Relaxed structures: P-3m1 MgCl2(0001) on F-43m BN(110)

4 cells of MgCl2(0001) on 5 of BN(110), with [11-20] along [001]; the film is strained by +1.9% and −0.1% in the plane and −0.4% along its normal. The learned potential PET-MAD placed the film on the substrate, for up to three pairs of terminations. DFT then relaxed up to 6 Å on each side of the interface, with the rest of the substrate held and the rest of the film rigid, and the same atoms of each slab alone.

The strained slab of P-3m1 MgCl2(0001) alone (32 Cl and 16 Mg atoms), relaxed in r2SCAN+rVV10:
48
Lattice="0 3.6106 0 -12.7653 0 0 0 0 33.6" pbc="T T F"
Cl -8.924 0.316 6.735
Cl -2.541 0.316 6.734
Cl -12.114 2.122 6.735
Cl -5.732 2.122 6.735
Mg -11.05 0.32 8.098
Mg -4.667 0.319 8.098
Mg -7.859 2.124 8.099
Mg -1.476 2.124 8.098
Cl -0.408 0.318 9.45
Cl -6.791 0.319 9.45
Cl -9.983 2.122 9.45
Cl -3.598 2.124 9.45
Cl -8.884 0.314 12.528
Cl -2.502 0.314 12.528
Cl -12.075 2.119 12.528
Cl -5.693 2.119 12.528
Mg -11.009 0.314 13.883
Mg -4.627 0.314 13.883
Mg -7.818 2.119 13.883
Mg -1.435 2.119 13.883
Cl -6.753 0.313 15.237
Cl -0.37 0.313 15.237
Cl -9.944 2.119 15.237
Cl -3.562 2.119 15.237
Cl -8.884 0.314 18.35
Cl -2.502 0.314 18.35
Cl -12.075 2.119 18.35
Cl -5.693 2.119 18.35
Mg -11.009 0.314 19.705
Mg -4.627 0.314 19.705
Mg -7.818 2.119 19.705
Mg -1.435 2.119 19.705
Cl -6.753 0.313 21.059
Cl -0.37 0.313 21.059
Cl -9.944 2.119 21.059
Cl -3.562 2.119 21.059
Cl -8.864 0.312 24.147
Cl -2.481 0.312 24.147
Cl -12.055 2.117 24.147
Cl -5.673 2.117 24.147
Mg -10.991 0.313 25.5
Mg -4.608 0.313 25.5
Mg -7.799 2.118 25.5
Mg -1.417 2.118 25.5
Cl -6.732 0.313 26.865
Cl -0.349 0.313 26.865
Cl -9.923 2.119 26.865
Cl -3.54 2.119 26.865
